Relaxed surfaces of Zr3SiC2 (P63/mmc)

Miller indices refer to the conventional cell with roughly a = 3.3 Å, c = 19.1 Å. A slab's termination, or an adsorbate's site, needn't be the most stable one. Unless it was free, the lattice is the bulk crystal's, which may come from another functional.

A (10-10) slab (16 C, 8 Si and 24 Zr atoms), relaxed in r2SCAN:
48
Lattice="3.345 0 0 0 18.8441 0 0 0 29.4842" pbc="T T F"
Si 0 4.711 8.355
Zr 1.672 2.473 8.565
Zr 1.672 6.949 8.565
C 0 1.318 9.436
C 0 8.104 9.436
Si 1.672 4.711 10.168
Zr 1.672 0.032 10.54
Zr 1.672 9.39 10.54
Zr 0 2.675 11.362
Zr 0 6.747 11.362
C 0 10.788 11.374
C 0 17.478 11.374
C 1.672 1.424 12.334
C 1.672 7.998 12.334
Zr 1.672 12 12.291
Zr 1.672 16.266 12.291
Si 0 14.133 13.121
Si 0 4.711 13.247
Zr 0 0.028 13.332
Zr 0 9.394 13.332
C 1.672 10.842 14.242
C 1.672 17.424 14.242
Zr 1.672 2.658 14.287
Zr 1.672 6.764 14.287
C 0 1.42 15.242
C 0 8.002 15.242
Zr 0 12.08 15.197
Zr 0 16.186 15.197
Zr 1.672 9.45 16.152
Si 1.672 14.133 16.238
Zr 1.672 18.816 16.152
Si 1.672 4.711 16.364
Zr 0 2.578 17.193
Zr 0 6.844 17.193
C 0 10.846 17.15
C 0 17.42 17.15
C 1.672 1.366 18.11
C 1.672 8.056 18.11
Zr 1.672 12.097 18.122
Zr 1.672 16.169 18.122
Zr 0 9.454 18.944
Zr 0 18.812 18.944
Si 0 14.133 19.316
C 1.672 10.74 20.048
C 1.672 17.526 20.048
Zr 0 11.895 20.92
Zr 0 16.371 20.92
Si 1.672 14.133 21.129

A (10-10) slab with Zr2 beyond the crystal's formula (16 C, 8 Si and 26 Zr atoms), relaxed in r2SCAN:
50
Lattice="3.345 0 0 0 18.8441 0 0 0 26.5874" pbc="T T F"
Zr 0 9.539 7.675
Zr 0 18.727 7.675
Si 0 4.711 8.262
Zr 1.672 2.526 8.437
Zr 1.672 6.896 8.437
C 1.672 10.829 8.49
C 1.672 17.437 8.49
C 0 1.286 9.398
C 0 8.136 9.398
Zr 0 12.07 9.461
Zr 0 16.196 9.461
Si 1.672 4.711 10.121
Si 1.672 14.133 10.334
Zr 1.672 9.467 10.443
Zr 1.672 18.799 10.443
Zr 0 2.611 11.289
Zr 0 6.811 11.289
C 0 10.893 11.383
C 0 17.373 11.383
C 1.672 1.408 12.302
C 1.672 8.014 12.302
Zr 1.672 12.087 12.374
Zr 1.672 16.179 12.374
Si 0 4.711 13.13
Zr 0 0 13.294
Zr 0 9.422 13.294
Si 0 14.133 13.457
Zr 1.672 2.665 14.213
Zr 1.672 6.757 14.213
C 1.672 10.83 14.285
C 1.672 17.436 14.285
C 0 1.471 15.204
C 0 7.951 15.204
Zr 0 12.033 15.298
Zr 0 16.233 15.298
Zr 1.672 0.045 16.145
Zr 1.672 9.377 16.145
Si 1.672 4.711 16.253
Si 1.672 14.133 16.466
Zr 0 2.648 17.126
Zr 0 6.774 17.126
C 0 10.708 17.189
C 0 17.558 17.189
C 1.672 1.407 18.098
C 1.672 8.015 18.098
Zr 1.672 11.948 18.15
Zr 1.672 16.318 18.15
Si 0 14.133 18.326
Zr 0 0.117 18.912
Zr 0 9.305 18.912

A (10-10) slab with Si4Zr4 beyond the crystal's formula (32 C, 20 Si and 52 Zr atoms), relaxed in r2SCAN:
104
Lattice="6.69 0 0 0 18.8441 0 0 0 26.5874" pbc="T T F"
Zr 0.064 9.465 7.668
Zr 3.409 9.462 7.662
Zr 0.064 18.801 7.668
Zr 3.409 18.804 7.662
Si 2.136 14.133 8.053
Si 4.683 14.133 8.053
Si 0.064 4.711 8.173
Si 3.409 4.711 8.407
Zr 1.73 2.571 8.462
Zr 5.089 2.571 8.462
Zr 1.73 6.851 8.462
Zr 5.089 6.851 8.462
C 1.735 10.71 8.462
C 5.084 10.71 8.462
C 1.735 17.556 8.462
C 5.084 17.556 8.462
Zr 0.064 12.076 9.309
Zr 0.064 16.19 9.309
C 0.064 1.334 9.423
C 3.409 1.328 9.414
C 0.064 8.088 9.423
C 3.409 8.094 9.414
Zr 3.409 12.01 9.408
Zr 3.409 16.256 9.408
Si 1.66 4.711 10.16
Si 5.159 4.711 10.16
Zr 1.73 9.449 10.436
Zr 5.088 9.449 10.436
Si 1.61 14.133 10.418
Si 5.208 14.133 10.418
Zr 1.73 18.817 10.436
Zr 5.088 18.817 10.436
Zr 0.064 2.623 11.333
Zr 3.409 2.629 11.315
Zr 0.064 6.799 11.333
Zr 3.409 6.793 11.315
C 0.064 10.871 11.349
C 0.064 17.395 11.349
C 3.409 10.853 11.387
C 3.409 17.413 11.387
C 1.74 1.419 12.316
C 5.078 1.419 12.316
C 1.74 8.003 12.316
C 5.078 8.003 12.316
Zr 1.735 12.066 12.33
Zr 5.084 12.066 12.33
Zr 1.735 16.2 12.33
Zr 5.084 16.2 12.33
Si 0.064 4.711 13.227
Si 3.409 4.711 13.156
Zr 0.064 0 13.294
Zr 3.409 0 13.294
Zr 0.064 9.422 13.294
Zr 3.409 9.422 13.294
Si 0.064 14.133 13.361
Si 3.409 14.133 13.431
Zr 1.735 2.644 14.258
Zr 5.084 2.644 14.258
Zr 1.735 6.778 14.258
Zr 5.084 6.778 14.258
C 1.74 10.841 14.271
C 5.078 10.841 14.271
C 1.74 17.425 14.271
C 5.078 17.425 14.271
C 0.064 1.449 15.238
C 3.409 1.431 15.201
C 0.064 7.973 15.238
C 3.409 7.991 15.201
Zr 0.064 12.045 15.254
Zr 3.409 12.051 15.272
Zr 0.064 16.221 15.254
Zr 3.409 16.215 15.272
Zr 1.73 0.027 16.152
Zr 5.088 0.027 16.152
Si 1.61 4.711 16.17
Si 5.208 4.711 16.17
Zr 1.73 9.395 16.152
Zr 5.088 9.395 16.152
Si 1.66 14.133 16.428
Si 5.159 14.133 16.428
Zr 3.409 2.588 17.179
Zr 3.409 6.834 17.179
C 3.409 10.75 17.174
C 0.064 10.756 17.164
C 0.064 17.51 17.164
C 3.409 17.516 17.174
Zr 0.064 2.654 17.278
Zr 0.064 6.768 17.278
C 1.735 1.288 18.125
C 5.084 1.288 18.125
C 1.735 8.134 18.125
C 5.084 8.134 18.125
Zr 1.73 11.993 18.125
Zr 5.089 11.993 18.125
Zr 1.73 16.273 18.125
Zr 5.089 16.273 18.125
Si 3.409 14.133 18.181
Si 0.064 14.133 18.414
Si 2.136 4.711 18.534
Si 4.683 4.711 18.534
Zr 0.064 0.043 18.919
Zr 3.409 0.04 18.925
Zr 0.064 9.379 18.919
Zr 3.409 9.382 18.925

A (10-10) slab with C4Zr10 beyond the crystal's formula (32 C, 14 Si and 52 Zr atoms), relaxed in r2SCAN:
98
Lattice="3.345 0 0 0 37.6881 0 0 0 26.5874" pbc="T T F"
Zr 0 9.508 7.542
Zr 0 18.99 7.678
Zr 0 37.501 7.687
Zr 0 28.227 7.818
Si 0 4.664 8.207
Zr 1.672 6.858 8.34
C 1.672 10.815 8.329
Zr 1.672 2.475 8.412
C 1.672 17.654 8.413
Zr 1.672 21.564 8.521
C 1.672 36.219 8.514
Zr 1.672 25.64 8.589
C 1.672 29.541 8.596
C 0 8.117 9.277
Zr 0 12.081 9.284
Zr 0 16.366 9.34
C 0 1.242 9.389
C 0 20.361 9.441
C 0 26.817 9.546
Zr 0 34.983 9.499
Zr 0 30.798 9.553
Si 1.672 4.688 10.064
Si 1.672 14.206 10.117
Zr 1.672 9.466 10.298
Si 1.672 23.578 10.28
Zr 1.672 18.934 10.434
Si 1.672 32.907 10.387
Zr 1.672 37.608 10.448
Zr 1.672 28.216 10.582
Zr 0 6.814 11.189
C 0 10.907 11.209
Zr 0 2.594 11.261
C 0 17.473 11.304
Zr 0 21.522 11.433
C 0 36.188 11.404
Zr 0 25.6 11.499
C 0 29.656 11.498
C 1.672 8.032 12.185
Zr 1.672 12.115 12.168
Zr 1.672 16.235 12.227
C 1.672 1.402 12.288
C 1.672 20.29 12.378
Zr 1.672 35.001 12.406
C 1.672 26.807 12.481
Zr 1.672 30.875 12.465
Si 0 4.734 13.074
Zr 0 9.458 13.146
Si 0 14.159 13.238
Zr 0 0 13.294
Zr 0 18.844 13.294
Si 0 23.53 13.349
Zr 0 28.23 13.441
Si 0 32.954 13.513
Zr 1.672 6.814 14.122
C 1.672 10.881 14.107
Zr 1.672 2.687 14.182
C 1.672 17.398 14.209
C 1.672 36.286 14.299
Zr 1.672 21.453 14.36
Zr 1.672 25.573 14.419
C 1.672 29.656 14.403
C 0 8.032 15.09
Zr 0 12.089 15.088
C 0 1.501 15.184
Zr 0 16.166 15.155
C 0 20.215 15.283
Zr 0 35.095 15.327
C 0 26.781 15.378
Zr 0 30.874 15.399
Zr 1.672 9.472 16.005
Zr 1.672 0.08 16.139
Si 1.672 4.781 16.2
Zr 1.672 18.754 16.153
Si 1.672 14.111 16.307
Zr 1.672 28.222 16.289
Si 1.672 23.482 16.471
Si 1.672 33 16.523
Zr 0 6.89 17.034
C 0 10.871 17.042
Zr 0 2.706 17.088
C 0 17.327 17.147
Zr 0 21.322 17.247
C 0 36.446 17.199
Zr 0 25.607 17.303
C 0 29.571 17.31
C 1.672 8.147 17.992
Zr 1.672 12.048 17.998
C 1.672 1.47 18.073
Zr 1.672 16.124 18.067
C 1.672 20.034 18.174
Zr 1.672 30.83 18.248
Zr 1.672 35.213 18.176
C 1.672 26.873 18.258
Si 0 33.024 18.38
Zr 0 9.461 18.769
Zr 0 0.187 18.901
Zr 0 18.698 18.909
Zr 0 28.18 19.046
